Relaxed structures from a DFT study of CH3CH2CH2CH3 adsorbed on Rh(211)

They can include metastable forms and reference structures, such as a clean host or a free molecule. Learned potentials proposed many of the starting structures, and made any amorphous part.

A slab (C4H10Rh72), relaxed in rev-vdW-DF2 with the first 36 atoms held:
86
Lattice="10.4379 0 0 -2.0876 10.227 0 0 0 25" pbc="T T F"
Rh 9.394 0.852 6
Rh 7.307 2.557 6
Rh 5.219 4.261 6
Rh 3.131 5.966 6
Rh 1.044 7.67 6
Rh -1.044 9.375 6
Rh 3.479 0 6.778
Rh 1.392 1.704 6.778
Rh -0.696 3.409 6.778
Rh 7.654 5.114 6.778
Rh 5.567 6.818 6.778
Rh 3.479 8.523 6.778
Rh 5.915 0.852 7.556
Rh 3.827 2.557 7.556
Rh 1.74 4.261 7.556
Rh -0.348 5.966 7.556
Rh 8.002 7.67 7.556
Rh 5.915 9.375 7.556
Rh 0 0 8.334
Rh 8.35 1.704 8.334
Rh 6.263 3.409 8.334
Rh 4.175 5.114 8.334
Rh 2.088 6.818 8.334
Rh 0 8.523 8.334
Rh 2.436 0.852 9.112
Rh 0.348 2.557 9.112
Rh 8.698 4.261 9.112
Rh 6.611 5.966 9.112
Rh 4.523 7.67 9.112
Rh 2.436 9.375 9.112
Rh 6.959 0 9.89
Rh 4.871 1.704 9.89
Rh 2.783 3.409 9.89
Rh 0.696 5.114 9.89
Rh -1.392 6.818 9.89
Rh 6.959 8.523 9.89
Rh 9.383 0.839 10.656
Rh 7.295 2.542 10.657
Rh 5.207 4.247 10.657
Rh 3.119 5.951 10.657
Rh 1.033 7.656 10.656
Rh -1.055 9.362 10.657
Rh 1.372 1.68 11.394
Rh 9.723 3.385 11.393
Rh 7.635 5.09 11.393
Rh 5.548 6.795 11.392
Rh 3.459 8.498 11.394
Rh 1.371 10.204 11.396
Rh 5.909 0.853 12.18
Rh 3.825 2.556 12.184
Rh 1.744 4.252 12.185
Rh -0.348 5.962 12.176
Rh 8.001 7.668 12.176
Rh 5.912 9.373 12.175
Rh 8.346 1.704 13.041
Rh 6.262 3.412 13.037
Rh 4.179 5.114 13.036
Rh 2.088 6.812 13.041
Rh -0.003 8.517 13.037
Rh 8.346 10.224 13.043
Rh 2.421 0.839 13.691
Rh 0.331 2.547 13.691
Rh 8.687 4.252 13.693
Rh 6.604 5.957 13.693
Rh 4.518 7.657 13.693
Rh 2.431 9.355 13.693
Rh 4.849 1.65 14.417
Rh 2.737 3.378 14.427
Rh 0.648 5.075 14.412
Rh 9.011 6.775 14.413
Rh 6.924 8.478 14.414
Rh 4.844 10.175 14.411
H 2.149 0.401 16.184
H 2.009 9.022 16.234
H 2.408 2.905 16.442
H 4.472 1.329 16.464
H 0.546 8.287 16.918
C 2.722 0.232 17.124
C 1.289 9.084 17.075
C 3.714 1.376 17.302
C 3.072 2.753 17.339
H 3.809 3.566 17.375
H 1.977 0.273 17.939
H 1.844 8.866 18.001
H 4.323 1.218 18.21
H 2.389 2.86 18.197

A slab (C4H10Rh72), relaxed in rev-vdW-DF2 with the first 36 atoms held:
86
Lattice="10.4379 0 0 -2.0876 10.227 0 0 0 25" pbc="T T F"
Rh 9.394 0.852 6
Rh 7.307 2.557 6
Rh 5.219 4.261 6
Rh 3.131 5.966 6
Rh 1.044 7.67 6
Rh -1.044 9.375 6
Rh 3.479 0 6.778
Rh 1.392 1.704 6.778
Rh -0.696 3.409 6.778
Rh 7.654 5.114 6.778
Rh 5.567 6.818 6.778
Rh 3.479 8.523 6.778
Rh 5.915 0.852 7.556
Rh 3.827 2.557 7.556
Rh 1.74 4.261 7.556
Rh -0.348 5.966 7.556
Rh 8.002 7.67 7.556
Rh 5.915 9.375 7.556
Rh 0 0 8.334
Rh 8.35 1.704 8.334
Rh 6.263 3.409 8.334
Rh 4.175 5.114 8.334
Rh 2.088 6.818 8.334
Rh 0 8.523 8.334
Rh 2.436 0.852 9.112
Rh 0.348 2.557 9.112
Rh 8.698 4.261 9.112
Rh 6.611 5.966 9.112
Rh 4.523 7.67 9.112
Rh 2.436 9.375 9.112
Rh 6.959 0 9.89
Rh 4.871 1.704 9.89
Rh 2.783 3.409 9.89
Rh 0.696 5.114 9.89
Rh -1.392 6.818 9.89
Rh 6.959 8.523 9.89
Rh 9.381 0.837 10.655
Rh 7.292 2.543 10.656
Rh 5.207 4.248 10.657
Rh 3.121 5.952 10.657
Rh 1.034 7.656 10.656
Rh -1.054 9.358 10.655
Rh 1.374 1.682 11.393
Rh 9.723 3.387 11.393
Rh 7.634 5.092 11.396
Rh 5.546 6.795 11.397
Rh 3.461 8.497 11.398
Rh 1.375 10.203 11.395
Rh 5.924 0.84 12.19
Rh 3.829 2.555 12.175
Rh 1.739 4.261 12.175
Rh -0.351 5.967 12.176
Rh 7.99 7.675 12.188
Rh 5.911 9.37 12.195
Rh 0.004 0.008 13.025
Rh 8.357 1.71 13.03
Rh 6.264 3.407 13.043
Rh 4.174 5.112 13.045
Rh 2.086 6.816 13.045
Rh -0.001 8.524 13.042
Rh 2.423 0.845 13.692
Rh 0.344 2.551 13.693
Rh 8.693 4.247 13.692
Rh 6.604 5.949 13.692
Rh 4.513 7.66 13.695
Rh 2.42 9.365 13.693
Rh 4.819 1.667 14.407
Rh 2.748 3.365 14.414
Rh 0.661 5.069 14.414
Rh 9.023 6.76 14.407
Rh 6.952 8.483 14.435
Rh 4.83 10.214 14.439
H 7.903 9.871 16.122
H 7.927 1.166 16.306
H 6.873 8.368 16.432
H 4.788 9.9 16.542
H -1.136 7.964 16.908
C 7.503 9.191 16.905
C 7.52 0.448 17.045
C 8.665 8.514 17.623
H 6.839 1.009 17.7
C 6.558 9.983 17.809
H -1.139 9.261 18.124
H 9.236 0.517 18.349
H 8.307 7.799 18.38
H 6.135 9.31 18.574

A slab (C4H10Rh72), relaxed in rev-vdW-DF2 with the first 36 atoms held:
86
Lattice="10.4379 0 0 -2.0876 10.227 0 0 0 25" pbc="T T F"
Rh 9.394 0.852 6
Rh 7.307 2.557 6
Rh 5.219 4.261 6
Rh 3.131 5.966 6
Rh 1.044 7.67 6
Rh -1.044 9.375 6
Rh 3.479 0 6.778
Rh 1.392 1.704 6.778
Rh -0.696 3.409 6.778
Rh 7.654 5.114 6.778
Rh 5.567 6.818 6.778
Rh 3.479 8.523 6.778
Rh 5.915 0.852 7.556
Rh 3.827 2.557 7.556
Rh 1.74 4.261 7.556
Rh -0.348 5.966 7.556
Rh 8.002 7.67 7.556
Rh 5.915 9.375 7.556
Rh 0 0 8.334
Rh 8.35 1.704 8.334
Rh 6.263 3.409 8.334
Rh 4.175 5.114 8.334
Rh 2.088 6.818 8.334
Rh 0 8.523 8.334
Rh 2.436 0.852 9.112
Rh 0.348 2.557 9.112
Rh 8.698 4.261 9.112
Rh 6.611 5.966 9.112
Rh 4.523 7.67 9.112
Rh 2.436 9.375 9.112
Rh 6.959 0 9.89
Rh 4.871 1.704 9.89
Rh 2.783 3.409 9.89
Rh 0.696 5.114 9.89
Rh -1.392 6.818 9.89
Rh 6.959 8.523 9.89
Rh 9.382 0.838 10.652
Rh 7.293 2.545 10.654
Rh 5.207 4.248 10.657
Rh 3.12 5.952 10.657
Rh 1.034 7.656 10.656
Rh -1.053 9.359 10.653
Rh 1.372 1.68 11.396
Rh 9.723 3.385 11.396
Rh 7.634 5.091 11.395
Rh 5.546 6.794 11.396
Rh 3.461 8.498 11.396
Rh 1.373 10.203 11.396
Rh 5.915 0.847 12.179
Rh 3.825 2.555 12.177
Rh 1.738 4.259 12.177
Rh -0.349 5.964 12.176
Rh 7.997 7.67 12.18
Rh 5.912 9.371 12.18
Rh 8.349 1.705 13.025
Rh 6.261 3.408 13.043
Rh 4.174 5.113 13.044
Rh 2.087 6.816 13.043
Rh -0.001 8.519 13.038
Rh 8.349 10.226 13.018
Rh 2.425 0.841 13.699
Rh 0.339 2.547 13.702
Rh 8.69 4.25 13.693
Rh 6.602 5.956 13.694
Rh 4.518 7.664 13.696
Rh 2.429 9.364 13.693
Rh 4.83 1.662 14.411
Rh 2.749 3.367 14.414
Rh 0.659 5.072 14.415
Rh 9.014 6.767 14.412
Rh 6.94 8.485 14.428
Rh 4.837 10.198 14.425
H -0.283 1.705 16.014
H 1.748 0.114 16.065
H 7.719 9.486 16.142
H 7.783 0.845 16.233
H 7.966 2.461 16.948
C 9.792 1.252 16.964
H -0.455 8.808 16.955
C -0.756 9.866 16.976
C 8.171 10.031 17.025
C 8.284 1.415 17.06
H 1.811 0.118 17.845
H -0.158 1.825 17.774
H 7.75 9.529 17.914
H 7.883 1.016 18.004

A slab (C4H10Rh72), relaxed in rev-vdW-DF2 with the first 36 atoms held:
86
Lattice="10.4379 0 0 -2.0876 10.227 0 0 0 25" pbc="T T F"
Rh 9.394 0.852 6
Rh 7.307 2.557 6
Rh 5.219 4.261 6
Rh 3.131 5.966 6
Rh 1.044 7.67 6
Rh -1.044 9.375 6
Rh 3.479 0 6.778
Rh 1.392 1.704 6.778
Rh -0.696 3.409 6.778
Rh 7.654 5.114 6.778
Rh 5.567 6.818 6.778
Rh 3.479 8.523 6.778
Rh 5.915 0.852 7.556
Rh 3.827 2.557 7.556
Rh 1.74 4.261 7.556
Rh -0.348 5.966 7.556
Rh 8.002 7.67 7.556
Rh 5.915 9.375 7.556
Rh 0 0 8.334
Rh 8.35 1.704 8.334
Rh 6.263 3.409 8.334
Rh 4.175 5.114 8.334
Rh 2.088 6.818 8.334
Rh 0 8.523 8.334
Rh 2.436 0.852 9.112
Rh 0.348 2.557 9.112
Rh 8.698 4.261 9.112
Rh 6.611 5.966 9.112
Rh 4.523 7.67 9.112
Rh 2.436 9.375 9.112
Rh 6.959 0 9.89
Rh 4.871 1.704 9.89
Rh 2.783 3.409 9.89
Rh 0.696 5.114 9.89
Rh -1.392 6.818 9.89
Rh 6.959 8.523 9.89
Rh 9.382 0.839 10.656
Rh 7.295 2.543 10.657
Rh 5.209 4.247 10.656
Rh 3.122 5.95 10.655
Rh 1.032 7.656 10.655
Rh -1.057 9.361 10.656
Rh 1.372 1.681 11.395
Rh 9.721 3.386 11.396
Rh 7.635 5.088 11.396
Rh 5.549 6.794 11.395
Rh 3.461 8.499 11.394
Rh 1.373 10.204 11.394
Rh 5.913 0.851 12.176
Rh 3.825 2.556 12.176
Rh 1.732 4.261 12.181
Rh -0.355 5.963 12.186
Rh 8.006 7.66 12.185
Rh 5.916 9.372 12.176
Rh 8.349 1.703 13.043
Rh 6.261 3.407 13.045
Rh 4.174 5.112 13.042
Rh 2.089 6.819 13.028
Rh 0.003 8.525 13.031
Rh -2.088 10.225 13.043
Rh 2.429 0.84 13.693
Rh 0.34 2.542 13.692
Rh 8.69 4.25 13.695
Rh 6.6 5.955 13.693
Rh 4.513 7.66 13.693
Rh 2.427 9.366 13.695
Rh 4.835 1.66 14.415
Rh 2.752 3.358 14.411
Rh 0.684 5.068 14.417
Rh 9.015 6.806 14.431
Rh 6.911 8.483 14.41
Rh 4.835 10.183 14.413
H -0.737 7.618 16.22
H 1.727 8.052 16.163
H 3.44 6.21 16.294
H 0.959 5.664 16.401
H 4.049 7.703 17.04
H 9.053 6.177 17.14
C 3.289 6.912 17.134
C -0.624 6.972 17.137
C 1.878 7.49 17.107
C 0.793 6.426 17.222
H 1.748 8.222 17.924
H -0.852 7.659 17.968
H 3.483 6.363 18.07
H 0.921 5.84 18.15

A slab (C4H10Rh72), relaxed in rev-vdW-DF2 with the first 36 atoms held:
86
Lattice="10.4379 0 0 -2.0876 10.227 0 0 0 25" pbc="T T F"
Rh 9.394 0.852 6
Rh 7.307 2.557 6
Rh 5.219 4.261 6
Rh 3.131 5.966 6
Rh 1.044 7.67 6
Rh -1.044 9.375 6
Rh 3.479 0 6.778
Rh 1.392 1.704 6.778
Rh -0.696 3.409 6.778
Rh 7.654 5.114 6.778
Rh 5.567 6.818 6.778
Rh 3.479 8.523 6.778
Rh 5.915 0.852 7.556
Rh 3.827 2.557 7.556
Rh 1.74 4.261 7.556
Rh -0.348 5.966 7.556
Rh 8.002 7.67 7.556
Rh 5.915 9.375 7.556
Rh 0 0 8.334
Rh 8.35 1.704 8.334
Rh 6.263 3.409 8.334
Rh 4.175 5.114 8.334
Rh 2.088 6.818 8.334
Rh 0 8.523 8.334
Rh 2.436 0.852 9.112
Rh 0.348 2.557 9.112
Rh 8.698 4.261 9.112
Rh 6.611 5.966 9.112
Rh 4.523 7.67 9.112
Rh 2.436 9.375 9.112
Rh 6.959 0 9.89
Rh 4.871 1.704 9.89
Rh 2.783 3.409 9.89
Rh 0.696 5.114 9.89
Rh -1.392 6.818 9.89
Rh 6.959 8.523 9.89
Rh 9.382 0.838 10.658
Rh 7.295 2.542 10.658
Rh 5.209 4.247 10.655
Rh 3.121 5.951 10.655
Rh 1.031 7.657 10.654
Rh -1.056 9.362 10.656
Rh 1.371 1.682 11.394
Rh 9.722 3.384 11.394
Rh 7.636 5.089 11.394
Rh 5.547 6.795 11.394
Rh 3.46 8.498 11.396
Rh 1.372 10.203 11.393
Rh 5.917 0.847 12.18
Rh 3.825 2.553 12.175
Rh 1.734 4.261 12.178
Rh -0.348 5.959 12.18
Rh 7.999 7.669 12.176
Rh 5.909 9.376 12.184
Rh 10.434 0.001 13.041
Rh 8.35 1.705 13.041
Rh 6.264 3.406 13.041
Rh 4.173 5.109 13.04
Rh 2.085 6.818 13.023
Rh -0.004 8.521 13.043
Rh 2.422 0.839 13.692
Rh 0.34 2.551 13.695
Rh 8.694 4.252 13.694
Rh 6.601 5.951 13.692
Rh 4.516 7.652 13.695
Rh 2.42 9.367 13.691
Rh 4.825 1.669 14.408
Rh 2.752 3.357 14.409
Rh 0.669 5.092 14.429
Rh 9.004 6.777 14.411
Rh 6.931 8.47 14.411
Rh 4.835 10.18 14.43
H 3.873 7.044 16.083
H 1.473 6.254 16.199
H 2.131 8.781 16.255
H 4.582 9.513 16.449
H 2.609 5.053 16.909
C 2.194 6.065 17.035
C 3.286 7.127 17.026
C 2.749 8.55 17.149
H 5.538 0.395 17.307
C 3.847 9.597 17.296
H 4.003 6.925 17.843
H 1.605 6.084 17.966
H 2.065 8.618 18.015
H 4.446 9.444 18.208
